Relaxed surfaces of S2AlGa2Se2 (P-3m1)

Miller indices refer to the conventional cell with roughly a = 3.7 Å, c = 26.4 Å. A slab's termination, or an adsorbate's site, needn't be the most stable one. Unless it was free, the lattice is the bulk crystal's, which may come from another functional.

A (0001) slab (2 Al, 4 Ga, 4 S and 4 Se atoms), relaxed in r2SCAN+rVV10:
14
Lattice="3.6714 0 0 -1.8357 3.1796 0 0 0 37.2393" pbc="T T F"
S 0 2.12 6.991
Al 1.836 1.06 8.051
S 0 0 9.532
Ga 0 0 11.725
Se 0 2.12 12.895
Se 1.836 1.06 16.213
Ga 0 0 17.407
Ga 0 0 19.832
Se 0 2.12 21.027
Se 1.836 1.06 24.345
Ga 0 0 25.515
S 0 0 27.708
Al 0 2.12 29.188
S 1.836 1.06 30.248

A (0001) slab (4 Al, 8 Ga, 8 S and 8 Se atoms), relaxed in r2SCAN+rVV10 with the first 14 atoms held:
28
Lattice="3.6714 0 0 -1.8357 3.1796 0 0 0 63.7466" pbc="T T F"
Ga 0 0 19.833
Se 0 2.12 21.031
Se 1.836 1.06 24.367
Ga 0 0 25.541
S 0 0 27.735
Al 0 2.12 29.212
S 1.836 1.06 30.269
S 0 2.12 33.477
Al 1.836 1.06 34.535
S 0 0 36.012
Ga 0 0 38.206
Se 0 2.12 39.38
Se 1.836 1.06 42.715
Ga 0 0 43.914
S 0 2.12 6.991
Al 1.836 1.06 8.051
S 0 0 9.532
Ga 0 0 11.725
Se 0 2.12 12.895
Se 1.836 1.06 16.213
Ga 0 0 17.407
Ga 0 0 46.339
Se 0 2.12 47.534
Se 1.836 1.06 50.852
Ga 0 0 52.022
S 0 0 54.215
Al 0 2.12 55.695
S 1.836 1.06 56.755
